Relaxed structures from a DFT study of an adlayer of Cp on Al/Rh-terminated RhAl(110)

They can include metastable forms and reference structures, such as a clean host or a free molecule. Learned potentials proposed many of the starting structures, and made any amorphous part.

A slab (Al56C5H5Rh56), relaxed in rev-vdW-DF2 with the first 56 atoms held:
122
Lattice="14.6469 0 0 -4.8823 12.0831 0 0 0 25" pbc="T T F"
Al 3.662 0 6
Al 10.985 0 6
Rh 1.221 0.863 6
Rh 8.544 0.863 6
Al 6.103 1.726 6
Al 13.426 1.726 6
Rh 3.662 2.589 6
Rh 10.985 2.589 6
Al 1.221 3.452 6
Al 8.544 3.452 6
Rh -1.221 4.315 6
Rh 6.103 4.315 6
Al 3.662 5.178 6
Al 10.985 5.178 6
Rh 1.221 6.042 6
Rh 8.544 6.042 6
Al -1.221 6.905 6
Al 6.103 6.905 6
Rh 3.662 7.768 6
Rh 10.985 7.768 6
Al 1.221 8.631 6
Al 8.544 8.631 6
Rh -1.221 9.494 6
Rh 6.103 9.494 6
Al -3.662 10.357 6
Al 3.662 10.357 6
Rh 1.221 11.22 6
Rh 8.544 11.22 6
Al 0 0 8.114
Al 7.323 0 8.114
Rh 4.882 0.863 8.114
Rh 12.206 0.863 8.114
Al 2.441 1.726 8.114
Al 9.765 1.726 8.114
Rh 0 2.589 8.114
Rh 7.323 2.589 8.114
Al 4.882 3.452 8.114
Al 12.206 3.452 8.114
Rh 2.441 4.315 8.114
Rh 9.765 4.315 8.114
Al 0 5.178 8.114
Al 7.323 5.178 8.114
Rh -2.441 6.042 8.114
Rh 4.882 6.042 8.114
Al 2.441 6.905 8.114
Al 9.765 6.905 8.114
Rh 0 7.768 8.114
Rh 7.323 7.768 8.114
Al -2.441 8.631 8.114
Al 4.882 8.631 8.114
Rh 2.441 9.494 8.114
Rh 9.765 9.494 8.114
Al 0 10.357 8.114
Al 7.323 10.357 8.114
Rh -2.441 11.22 8.114
Rh 4.882 11.22 8.114
Al 3.666 0 10.227
Rh 1.195 0.882 10.226
Rh 8.544 0.862 10.181
Al 6.102 1.726 10.239
Rh 3.66 2.592 10.179
Rh 10.992 2.57 10.184
Al 8.54 3.457 10.233
Rh -1.205 4.301 10.183
Rh 6.099 4.314 10.181
Al 3.662 5.179 10.239
Al 10.978 5.186 10.228
Rh 1.225 6.04 10.179
Rh 8.536 6.047 10.176
Al -1.219 6.905 10.232
Al 6.102 6.904 10.238
Rh 3.663 7.768 10.181
Rh 10.99 7.763 10.165
Al 1.224 8.631 10.237
Al 8.541 8.629 10.227
Rh -1.21 9.484 10.17
Rh 6.098 9.498 10.177
Al -3.659 10.353 10.232
Al 3.661 10.358 10.239
Rh 1.223 11.222 10.182
Rh 8.534 11.251 10.226
Al 10.98 0.003 10.257
Al 13.427 1.725 10.291
Al 1.221 3.457 10.256
Rh 4.883 0.865 12.245
Rh 7.321 2.594 12.242
Rh 2.447 4.324 12.25
Rh 9.753 4.322 12.23
Rh -2.442 6.05 12.231
Rh 4.885 6.041 12.243
Rh 0.004 7.769 12.243
Rh 7.32 7.766 12.245
Rh 9.766 9.448 12.214
Rh 2.442 9.493 12.243
Rh -2.399 11.201 12.214
Al 12.159 3.515 12.329
Rh 4.872 11.218 12.25
Al 7.314 0.004 12.421
Rh 12.194 0.908 12.377
Al 2.458 1.723 12.36
Al 9.742 1.739 12.389
Rh -0.039 2.616 12.376
Al 4.887 3.451 12.42
Al -0.004 5.203 12.389
Al 7.321 5.183 12.426
Al 2.445 6.913 12.415
Al 9.764 6.89 12.425
Al -2.434 8.621 12.392
Al 4.884 8.624 12.418
Al 7.32 10.34 12.36
Al 0.015 10.352 12.425
Al -4.819 11.994 12.494
C 14.43 0.309 14.545
C 12.957 0.36 14.53
C 0.224 1.718 14.527
C 12.525 1.719 14.491
C -0.915 2.574 14.49
H 1.196 2.036 14.905
H 11.571 2.062 14.891
H -0.925 3.589 14.889
H 7.452 11.631 14.906
H -4.581 11.662 15.17

A slab (Al56C5H5Rh56), relaxed in rev-vdW-DF2 with the first 56 atoms held:
122
Lattice="14.6469 0 0 -4.8823 12.0831 0 0 0 25" pbc="T T F"
Al 3.662 0 6
Al 10.985 0 6
Rh 1.221 0.863 6
Rh 8.544 0.863 6
Al 6.103 1.726 6
Al 13.426 1.726 6
Rh 3.662 2.589 6
Rh 10.985 2.589 6
Al 1.221 3.452 6
Al 8.544 3.452 6
Rh -1.221 4.315 6
Rh 6.103 4.315 6
Al 3.662 5.178 6
Al 10.985 5.178 6
Rh 1.221 6.042 6
Rh 8.544 6.042 6
Al -1.221 6.905 6
Al 6.103 6.905 6
Rh 3.662 7.768 6
Rh 10.985 7.768 6
Al 1.221 8.631 6
Al 8.544 8.631 6
Rh -1.221 9.494 6
Rh 6.103 9.494 6
Al -3.662 10.357 6
Al 3.662 10.357 6
Rh 1.221 11.22 6
Rh 8.544 11.22 6
Al 0 0 8.114
Al 7.323 0 8.114
Rh 4.882 0.863 8.114
Rh 12.206 0.863 8.114
Al 2.441 1.726 8.114
Al 9.765 1.726 8.114
Rh 0 2.589 8.114
Rh 7.323 2.589 8.114
Al 4.882 3.452 8.114
Al 12.206 3.452 8.114
Rh 2.441 4.315 8.114
Rh 9.765 4.315 8.114
Al 0 5.178 8.114
Al 7.323 5.178 8.114
Rh -2.441 6.042 8.114
Rh 4.882 6.042 8.114
Al 2.441 6.905 8.114
Al 9.765 6.905 8.114
Rh 0 7.768 8.114
Rh 7.323 7.768 8.114
Al -2.441 8.631 8.114
Al 4.882 8.631 8.114
Rh 2.441 9.494 8.114
Rh 9.765 9.494 8.114
Al 0 10.357 8.114
Al 7.323 10.357 8.114
Rh -2.441 11.22 8.114
Rh 4.882 11.22 8.114
Al 3.663 -0.001 10.241
Rh 1.224 0.864 10.181
Rh 8.527 0.879 10.181
Al 13.431 1.722 10.235
Rh 3.664 2.586 10.181
Rh 10.975 2.611 10.188
Al 1.222 3.452 10.24
Rh -1.22 4.315 10.182
Rh 6.12 4.302 10.196
Al 3.661 5.179 10.23
Rh 1.22 6.04 10.182
Rh 8.556 6.015 10.21
Al -1.219 6.902 10.24
Al 6.099 6.909 10.232
Rh 3.652 7.776 10.173
Rh 10.99 7.763 10.178
Al 1.219 8.63 10.239
Al 8.545 8.631 10.231
Rh -1.221 9.492 10.182
Rh 6.1 9.496 10.172
Al -3.66 10.356 10.239
Al 3.66 10.358 10.235
Rh 1.218 11.221 10.182
Rh 8.552 11.213 10.177
Al 6.108 12.076 10.23
Al 6.098 1.724 10.255
Al 8.545 3.455 10.28
Al 10.987 5.175 10.26
Rh 12.221 0.854 12.231
Rh 0.006 2.583 12.244
Rh 2.446 4.314 12.244
Rh -2.433 6.038 12.249
Rh 4.862 6.047 12.222
Rh -0.001 7.765 12.245
Rh 7.328 7.783 12.225
Rh 2.441 9.494 12.245
Rh 9.768 9.489 12.245
Rh -2.441 11.219 12.244
Rh 4.885 11.212 12.235
Rh 4.883 0.856 12.254
Al 9.811 1.668 12.333
Rh 7.349 2.591 12.345
Al 2.44 1.727 12.417
Al 12.23 3.436 12.395
Al 4.877 3.451 12.376
Rh 9.764 4.275 12.383
Al 0.013 5.172 12.42
Al 2.436 6.907 12.422
Al 9.77 6.916 12.367
Al -2.442 8.634 12.416
Al 4.882 8.631 12.403
Al 0.001 10.348 12.411
Al 7.326 10.36 12.422
Al -4.878 12.075 12.425
Al 2.451 12.074 12.406
Al 7.275 5.228 12.457
C 7.705 2.992 14.532
C 9.146 3.258 14.454
C 9.368 4.665 14.625
H 9.887 2.502 14.73
C 7.096 4.273 14.858
C 8.067 5.265 14.894
H 7.329 2.066 14.97
H 10.308 5.096 14.967
H 6.034 4.421 15.056
H 7.899 6.316 15.126

A slab (Al56C5H5Rh56), relaxed in rev-vdW-DF2 with the first 56 atoms held:
122
Lattice="14.6469 0 0 -4.8823 12.0831 0 0 0 25" pbc="T T F"
Al 3.662 0 6
Al 10.985 0 6
Rh 1.221 0.863 6
Rh 8.544 0.863 6
Al 6.103 1.726 6
Al 13.426 1.726 6
Rh 3.662 2.589 6
Rh 10.985 2.589 6
Al 1.221 3.452 6
Al 8.544 3.452 6
Rh -1.221 4.315 6
Rh 6.103 4.315 6
Al 3.662 5.178 6
Al 10.985 5.178 6
Rh 1.221 6.042 6
Rh 8.544 6.042 6
Al -1.221 6.905 6
Al 6.103 6.905 6
Rh 3.662 7.768 6
Rh 10.985 7.768 6
Al 1.221 8.631 6
Al 8.544 8.631 6
Rh -1.221 9.494 6
Rh 6.103 9.494 6
Al -3.662 10.357 6
Al 3.662 10.357 6
Rh 1.221 11.22 6
Rh 8.544 11.22 6
Al 0 0 8.114
Al 7.323 0 8.114
Rh 4.882 0.863 8.114
Rh 12.206 0.863 8.114
Al 2.441 1.726 8.114
Al 9.765 1.726 8.114
Rh 0 2.589 8.114
Rh 7.323 2.589 8.114
Al 4.882 3.452 8.114
Al 12.206 3.452 8.114
Rh 2.441 4.315 8.114
Rh 9.765 4.315 8.114
Al 0 5.178 8.114
Al 7.323 5.178 8.114
Rh -2.441 6.042 8.114
Rh 4.882 6.042 8.114
Al 2.441 6.905 8.114
Al 9.765 6.905 8.114
Rh 0 7.768 8.114
Rh 7.323 7.768 8.114
Al -2.441 8.631 8.114
Al 4.882 8.631 8.114
Rh 2.441 9.494 8.114
Rh 9.765 9.494 8.114
Al 0 10.357 8.114
Al 7.323 10.357 8.114
Rh -2.441 11.22 8.114
Rh 4.882 11.22 8.114
Al 3.66 0.002 10.24
Rh 1.222 0.865 10.182
Rh 8.532 0.889 10.21
Al 13.427 1.726 10.23
Rh 3.661 2.589 10.182
Rh 10.968 2.603 10.196
Al 1.219 3.452 10.24
Rh -1.223 4.319 10.181
Rh 6.113 4.294 10.188
Al 3.657 5.183 10.235
Rh 1.217 6.041 10.181
Rh 8.562 6.025 10.181
Al -1.222 6.905 10.241
Al 6.097 6.912 10.23
Rh 3.654 7.774 10.177
Rh 10.987 7.766 10.182
Al 1.219 8.632 10.239
Al 8.545 8.629 10.235
Rh -1.22 9.495 10.182
Rh 6.106 9.492 10.172
Al -3.66 10.357 10.239
Al 3.66 10.357 10.231
Rh 1.216 11.225 10.178
Rh 8.553 11.212 10.173
Al 6.107 12.079 10.232
Al 6.102 1.73 10.26
Al 8.543 3.45 10.28
Al 10.99 5.181 10.255
Rh 4.875 0.866 12.249
Rh 12.226 0.857 12.222
Rh -0.005 2.59 12.244
Rh 2.435 4.322 12.244
Rh 4.867 6.05 12.231
Rh 0 7.769 12.244
Rh 7.321 7.776 12.235
Rh 2.438 9.498 12.245
Rh 9.765 9.494 12.245
Rh -2.44 11.223 12.245
Rh 4.878 11.205 12.225
Rh 9.739 4.314 12.345
Al 7.277 5.237 12.332
Rh -2.442 6.049 12.254
Al 2.429 1.733 12.42
Rh 7.324 2.63 12.383
Al 4.858 3.469 12.396
Al 12.211 3.453 12.376
Al 0.001 5.178 12.417
Al 2.437 6.913 12.425
Al 9.754 6.914 12.406
Al -2.443 8.64 12.411
Al 4.88 8.628 12.422
Al 0 10.353 12.416
Al 7.323 10.357 12.403
Al -4.877 12.081 12.422
Al 2.436 12.071 12.367
Al 9.812 1.676 12.457
C 7.945 3.65 14.455
C 9.387 3.911 14.532
C 7.719 2.243 14.625
H 7.206 4.407 14.729
C 9.019 1.64 14.895
C 9.993 2.629 14.858
H 6.778 1.815 14.968
H 9.765 4.837 14.97
H 9.184 0.588 15.126
H 11.054 2.478 15.055

A slab (Al56C5H5Rh56), relaxed in rev-vdW-DF2 with the first 56 atoms held:
122
Lattice="14.6469 0 0 -4.8823 12.0831 0 0 0 25" pbc="T T F"
Al 3.662 0 6
Al 10.985 0 6
Rh 1.221 0.863 6
Rh 8.544 0.863 6
Al 6.103 1.726 6
Al 13.426 1.726 6
Rh 3.662 2.589 6
Rh 10.985 2.589 6
Al 1.221 3.452 6
Al 8.544 3.452 6
Rh -1.221 4.315 6
Rh 6.103 4.315 6
Al 3.662 5.178 6
Al 10.985 5.178 6
Rh 1.221 6.042 6
Rh 8.544 6.042 6
Al -1.221 6.905 6
Al 6.103 6.905 6
Rh 3.662 7.768 6
Rh 10.985 7.768 6
Al 1.221 8.631 6
Al 8.544 8.631 6
Rh -1.221 9.494 6
Rh 6.103 9.494 6
Al -3.662 10.357 6
Al 3.662 10.357 6
Rh 1.221 11.22 6
Rh 8.544 11.22 6
Al 0 0 8.114
Al 7.323 0 8.114
Rh 4.882 0.863 8.114
Rh 12.206 0.863 8.114
Al 2.441 1.726 8.114
Al 9.765 1.726 8.114
Rh 0 2.589 8.114
Rh 7.323 2.589 8.114
Al 4.882 3.452 8.114
Al 12.206 3.452 8.114
Rh 2.441 4.315 8.114
Rh 9.765 4.315 8.114
Al 0 5.178 8.114
Al 7.323 5.178 8.114
Rh -2.441 6.042 8.114
Rh 4.882 6.042 8.114
Al 2.441 6.905 8.114
Al 9.765 6.905 8.114
Rh 0 7.768 8.114
Rh 7.323 7.768 8.114
Al -2.441 8.631 8.114
Al 4.882 8.631 8.114
Rh 2.441 9.494 8.114
Rh 9.765 9.494 8.114
Al 0 10.357 8.114
Al 7.323 10.357 8.114
Rh -2.441 11.22 8.114
Rh 4.882 11.22 8.114
Al 3.673 0.004 10.231
Rh 1.223 0.867 10.184
Rh 8.544 0.861 10.179
Al 6.104 1.725 10.237
Al 13.426 1.729 10.245
Rh 3.664 2.591 10.178
Rh 10.995 2.573 10.194
Al 1.229 3.463 10.235
Al 8.541 3.452 10.237
Rh -1.22 4.315 10.181
Rh 6.104 4.313 10.179
Al 3.662 5.179 10.237
Al 10.984 5.178 10.238
Rh 1.22 6.044 10.181
Rh 8.544 6.041 10.178
Al -1.218 6.905 10.238
Al 6.095 6.896 10.232
Rh 3.659 7.767 10.179
Rh 10.977 7.78 10.195
Al 1.219 8.632 10.237
Al 8.543 8.63 10.245
Rh -1.221 9.495 10.179
Rh 6.102 9.494 10.186
Al -3.662 10.356 10.243
Al 3.652 10.351 10.233
Rh 1.221 11.22 10.179
Rh 8.541 11.225 10.223
Al 6.1 12.081 10.248
Rh 4.892 0.866 12.244
Rh 0.012 2.617 12.231
Rh 7.319 2.587 12.242
Rh 2.45 4.329 12.245
Rh 9.758 4.316 12.242
Rh -2.438 6.043 12.244
Rh 4.878 6.029 12.243
Rh 7.305 7.742 12.227
Rh 0.002 7.771 12.243
Rh 2.43 9.488 12.244
Rh -2.412 11.228 12.226
Rh 4.851 11.211 12.229
Al 0.039 0.021 12.345
Rh 12.182 0.889 12.305
Rh 9.774 9.472 12.285
Al 9.735 1.736 12.392
Al 2.474 1.75 12.393
Al 4.884 3.452 12.433
Al 12.195 3.479 12.394
Al 0.01 5.197 12.427
Al 7.313 5.163 12.429
Al 2.443 6.906 12.435
Al 9.765 6.881 12.397
Al -2.42 8.624 12.402
Al 4.855 8.606 12.4
Al 7.296 10.332 12.373
Al 0.013 10.359 12.429
Al 2.428 12.079 12.43
C 12.56 0.154 14.604
C 13.966 0.429 14.663
C 8.818 10.219 14.693
C 7.523 10.812 14.676
C 9.782 11.278 14.701
H -0.24 1.418 14.796
H -3.793 11.155 14.849
H 11.778 0.873 14.859
H 9.028 9.169 14.894
H 6.589 10.299 14.907

A slab (Al56C5H5Rh56), relaxed in rev-vdW-DF2 with the first 56 atoms held:
122
Lattice="14.6469 0 0 -4.8823 12.0831 0 0 0 25" pbc="T T F"
Al 3.662 0 6
Al 10.985 0 6
Rh 1.221 0.863 6
Rh 8.544 0.863 6
Al 6.103 1.726 6
Al 13.426 1.726 6
Rh 3.662 2.589 6
Rh 10.985 2.589 6
Al 1.221 3.452 6
Al 8.544 3.452 6
Rh -1.221 4.315 6
Rh 6.103 4.315 6
Al 3.662 5.178 6
Al 10.985 5.178 6
Rh 1.221 6.042 6
Rh 8.544 6.042 6
Al -1.221 6.905 6
Al 6.103 6.905 6
Rh 3.662 7.768 6
Rh 10.985 7.768 6
Al 1.221 8.631 6
Al 8.544 8.631 6
Rh -1.221 9.494 6
Rh 6.103 9.494 6
Al -3.662 10.357 6
Al 3.662 10.357 6
Rh 1.221 11.22 6
Rh 8.544 11.22 6
Al 0 0 8.114
Al 7.323 0 8.114
Rh 4.882 0.863 8.114
Rh 12.206 0.863 8.114
Al 2.441 1.726 8.114
Al 9.765 1.726 8.114
Rh 0 2.589 8.114
Rh 7.323 2.589 8.114
Al 4.882 3.452 8.114
Al 12.206 3.452 8.114
Rh 2.441 4.315 8.114
Rh 9.765 4.315 8.114
Al 0 5.178 8.114
Al 7.323 5.178 8.114
Rh -2.441 6.042 8.114
Rh 4.882 6.042 8.114
Al 2.441 6.905 8.114
Al 9.765 6.905 8.114
Rh 0 7.768 8.114
Rh 7.323 7.768 8.114
Al -2.441 8.631 8.114
Al 4.882 8.631 8.114
Rh 2.441 9.494 8.114
Rh 9.765 9.494 8.114
Al 0 10.357 8.114
Al 7.323 10.357 8.114
Rh -2.441 11.22 8.114
Rh 4.882 11.22 8.114
Al 3.664 0.002 10.238
Rh 1.217 0.87 10.189
Rh 8.541 0.863 10.179
Al 6.102 1.727 10.237
Al 13.426 1.726 10.24
Rh 3.663 2.59 10.178
Rh 10.984 2.59 10.187
Al 8.535 3.447 10.237
Al 1.221 3.453 10.24
Rh -1.228 4.326 10.224
Rh 6.104 4.315 10.18
Al 3.67 5.183 10.231
Al 10.98 5.177 10.246
Rh 1.219 6.044 10.187
Rh 8.544 6.039 10.18
Al -1.218 6.909 10.246
Al 6.103 6.904 10.238
Rh 3.663 7.769 10.18
Rh 10.995 7.753 10.19
Al 1.229 8.639 10.237
Al 8.542 8.632 10.236
Rh -1.22 9.495 10.181
Rh 6.103 9.491 10.18
Al -3.663 10.358 10.236
Al 3.662 10.357 10.237
Rh 1.22 11.222 10.181
Rh 8.543 11.221 10.177
Al 6.095 12.076 10.231
Rh 12.19 0.843 12.227
Rh 4.884 0.866 12.243
Rh 7.312 2.582 12.245
Rh 2.465 4.325 12.227
Rh 9.739 4.31 12.233
Rh 4.89 6.043 12.243
Rh 0.012 7.794 12.233
Rh 7.318 7.767 12.242
Rh 2.451 9.505 12.246
Rh 9.757 9.499 12.24
Rh -2.439 11.224 12.245
Rh 4.88 11.209 12.243
Rh 0.012 2.572 12.261
Rh 12.178 6.079 12.307
Al 7.325 0 12.431
Al 2.461 1.725 12.401
Al 9.741 1.702 12.399
Al 12.189 3.427 12.384
Al 4.891 3.455 12.428
Al 0.031 5.188 12.381
Al 7.31 5.175 12.427
Al 2.469 6.922 12.399
Al 9.734 6.922 12.386
Al 4.883 8.629 12.434
Al -2.453 8.664 12.386
Al 7.314 10.345 12.428
Al 0.009 10.375 12.426
Al 9.765 12.067 12.399
C -2.116 5.559 14.577
C 12.115 4.185 14.694
C -0.679 5.565 14.687
C 13.269 3.371 14.789
C -0.229 4.227 14.785
H -0.074 6.459 14.844
H 11.088 3.862 14.865
H 11.901 6.404 14.861
H 13.277 2.298 14.974
H 0.797 3.91 14.965

A slab (Al56C10H10Rh56), relaxed in rev-vdW-DF2 with the first 56 atoms held:
132
Lattice="14.6469 0 0 -4.8823 12.0831 0 0 0 25" pbc="T T F"
Al 3.662 0 6
Al 10.985 0 6
Rh 1.221 0.863 6
Rh 8.544 0.863 6
Al 6.103 1.726 6
Al 13.426 1.726 6
Rh 3.662 2.589 6
Rh 10.985 2.589 6
Al 1.221 3.452 6
Al 8.544 3.452 6
Rh -1.221 4.315 6
Rh 6.103 4.315 6
Al 3.662 5.178 6
Al 10.985 5.178 6
Rh 1.221 6.042 6
Rh 8.544 6.042 6
Al -1.221 6.905 6
Al 6.103 6.905 6
Rh 3.662 7.768 6
Rh 10.985 7.768 6
Al 1.221 8.631 6
Al 8.544 8.631 6
Rh -1.221 9.494 6
Rh 6.103 9.494 6
Al -3.662 10.357 6
Al 3.662 10.357 6
Rh 1.221 11.22 6
Rh 8.544 11.22 6
Al 0 0 8.114
Al 7.323 0 8.114
Rh 4.882 0.863 8.114
Rh 12.206 0.863 8.114
Al 2.441 1.726 8.114
Al 9.765 1.726 8.114
Rh 0 2.589 8.114
Rh 7.323 2.589 8.114
Al 4.882 3.452 8.114
Al 12.206 3.452 8.114
Rh 2.441 4.315 8.114
Rh 9.765 4.315 8.114
Al 0 5.178 8.114
Al 7.323 5.178 8.114
Rh -2.441 6.042 8.114
Rh 4.882 6.042 8.114
Al 2.441 6.905 8.114
Al 9.765 6.905 8.114
Rh 0 7.768 8.114
Rh 7.323 7.768 8.114
Al -2.441 8.631 8.114
Al 4.882 8.631 8.114
Rh 2.441 9.494 8.114
Rh 9.765 9.494 8.114
Al 0 10.357 8.114
Al 7.323 10.357 8.114
Rh -2.441 11.22 8.114
Rh 4.882 11.22 8.114
Al 10.983 0.002 10.221
Rh 1.233 0.831 10.228
Rh 8.546 0.859 10.165
Al 6.102 1.724 10.226
Al 13.427 1.73 10.23
Rh 3.662 2.589 10.175
Rh 10.985 2.589 10.158
Al 8.544 3.449 10.23
Al 1.222 3.455 10.226
Rh -1.223 4.32 10.165
Rh 6.091 4.347 10.227
Al 10.987 5.177 10.221
Rh 1.229 6.034 10.177
Rh 8.515 6.059 10.222
Al -1.215 6.895 10.227
Rh 3.672 7.752 10.184
Rh 10.968 7.784 10.179
Al 1.221 8.631 10.226
Rh -1.231 9.51 10.184
Rh 6.12 9.478 10.179
Al 3.656 10.367 10.227
Rh 1.213 11.228 10.177
Rh 8.574 11.202 10.222
Al 3.658 5.182 10.257
Al 6.104 6.904 10.287
Al 8.544 8.631 10.28
Al -3.663 10.358 10.287
Al -1.217 12.08 10.257
Rh 12.171 0.883 12.213
Rh 7.322 2.547 12.215
Rh 0.001 2.632 12.215
Rh 9.8 4.295 12.213
Rh -2.438 6.033 12.231
Rh 0.009 7.765 12.227
Rh 2.433 9.497 12.227
Rh 4.879 11.228 12.231
Rh 4.889 0.865 12.252
Rh 2.435 4.314 12.252
Al 9.787 6.876 12.344
Al -2.397 8.563 12.331
Al 4.838 8.698 12.331
Al 7.302 10.386 12.345
Al 2.446 1.735 12.362
Al 9.757 1.721 12.394
Al 4.878 3.443 12.362
Al 12.214 3.458 12.394
Al -0.011 5.193 12.426
Rh 4.87 6.094 12.377
Al 2.421 6.913 12.388
Rh 7.279 7.786 12.377
Rh 9.809 9.476 12.378
Al 0.02 10.348 12.387
Rh -2.428 11.168 12.377
Al 2.452 12.068 12.426
Al 14.585 0.092 12.503
Al 7.385 5.087 12.502
C 5.611 5.545 14.529
C 7.085 5.485 14.549
C 5.189 6.908 14.493
C 7.533 6.891 14.53
C 6.4 7.756 14.496
C 10.69 9.506 14.495
C -2.746 10.353 14.492
C 9.557 10.371 14.529
C -3.167 11.716 14.528
C -4.641 11.777 14.549
H 2.345 0.44 14.903
H 4.982 4.738 14.903
H 8.512 7.197 14.901
H 4.235 7.259 14.885
H 10.7 8.489 14.886
H 6.39 8.773 14.887
H -1.792 10.001 14.884
H 8.579 10.066 14.901
H 14.377 0.425 15.178
H 7.598 4.753 15.177

A slab (Al56C10H10Rh56), relaxed in rev-vdW-DF2 with the first 56 atoms held:
132
Lattice="14.6469 0 0 -4.8823 12.0831 0 0 0 25" pbc="T T F"
Al 3.662 0 6
Al 10.985 0 6
Rh 1.221 0.863 6
Rh 8.544 0.863 6
Al 6.103 1.726 6
Al 13.426 1.726 6
Rh 3.662 2.589 6
Rh 10.985 2.589 6
Al 1.221 3.452 6
Al 8.544 3.452 6
Rh -1.221 4.315 6
Rh 6.103 4.315 6
Al 3.662 5.178 6
Al 10.985 5.178 6
Rh 1.221 6.042 6
Rh 8.544 6.042 6
Al -1.221 6.905 6
Al 6.103 6.905 6
Rh 3.662 7.768 6
Rh 10.985 7.768 6
Al 1.221 8.631 6
Al 8.544 8.631 6
Rh -1.221 9.494 6
Rh 6.103 9.494 6
Al -3.662 10.357 6
Al 3.662 10.357 6
Rh 1.221 11.22 6
Rh 8.544 11.22 6
Al 0 0 8.114
Al 7.323 0 8.114
Rh 4.882 0.863 8.114
Rh 12.206 0.863 8.114
Al 2.441 1.726 8.114
Al 9.765 1.726 8.114
Rh 0 2.589 8.114
Rh 7.323 2.589 8.114
Al 4.882 3.452 8.114
Al 12.206 3.452 8.114
Rh 2.441 4.315 8.114
Rh 9.765 4.315 8.114
Al 0 5.178 8.114
Al 7.323 5.178 8.114
Rh -2.441 6.042 8.114
Rh 4.882 6.042 8.114
Al 2.441 6.905 8.114
Al 9.765 6.905 8.114
Rh 0 7.768 8.114
Rh 7.323 7.768 8.114
Al -2.441 8.631 8.114
Al 4.882 8.631 8.114
Rh 2.441 9.494 8.114
Rh 9.765 9.494 8.114
Al 0 10.357 8.114
Al 7.323 10.357 8.114
Rh -2.441 11.22 8.114
Rh 4.882 11.22 8.114
Al 3.659 0.004 10.231
Al 10.988 -0.001 10.23
Rh 1.217 0.868 10.164
Rh 8.545 0.86 10.175
Al 6.103 1.726 10.226
Al 13.431 1.72 10.226
Rh 3.659 2.594 10.165
Rh 10.969 2.604 10.182
Al 1.221 3.449 10.227
Rh -1.233 4.337 10.184
Rh 6.112 4.305 10.172
Al 3.667 5.169 10.227
Rh 8.573 6.025 10.225
Rh 1.203 6.059 10.185
Al 6.104 6.9 10.22
Rh 10.997 7.736 10.222
Rh 3.653 7.782 10.182
Al 8.545 8.636 10.23
Rh -1.192 9.473 10.221
Rh 6.094 9.505 10.169
Al -3.662 10.359 10.216
Al 3.666 10.354 10.25
Rh 1.23 11.188 10.227
Rh 8.539 11.224 10.164
Al 8.543 3.447 10.251
Al 10.984 5.181 10.289
Al -1.218 6.901 10.293
Al 1.221 8.631 10.289
Rh 4.878 0.907 12.215
Rh 12.207 0.857 12.23
Rh 0.005 2.582 12.23
Rh 7.318 2.58 12.248
Rh 2.443 4.303 12.229
Rh 4.892 6.032 12.228
Rh 7.289 7.781 12.21
Rh 9.763 9.536 12.214
Rh -2.478 11.24 12.214
Rh 4.891 11.221 12.246
Al 12.25 3.387 12.332
Al 2.491 6.836 12.335
Al -2.454 8.651 12.338
Al 7.324 0.009 12.354
Al 14.634 0.016 12.427
Al 2.435 1.731 12.393
Al 9.77 1.703 12.384
Al 4.876 3.464 12.424
Rh 9.794 4.278 12.366
Al 0.021 5.149 12.375
Al 7.309 5.178 12.355
Rh 12.194 5.987 12.391
Rh 0.056 7.761 12.391
Al 4.898 8.617 12.384
Rh 2.47 9.448 12.368
Al 7.33 10.365 12.394
Al 9.701 6.994 12.509
Al -0.064 10.45 12.504
C 10.639 4.277 14.489
C 9.486 5.118 14.52
C 11.834 5.144 14.506
C 11.381 6.494 14.546
C 0.968 7.82 14.505
C -0.153 8.699 14.539
C 2.185 8.655 14.49
C 1.779 10.023 14.516
C 0.306 10.099 14.549
C 9.909 6.53 14.555
H 10.658 3.256 14.87
H -1.856 4.807 14.905
H 8.516 4.783 14.886
H 0.963 6.806 14.906
H -2.67 7.317 14.933
H 3.139 8.296 14.876
H -1.129 8.416 14.927
H 2.419 10.825 14.883
H 9.379 7.252 15.179
H -0.195 10.837 15.178
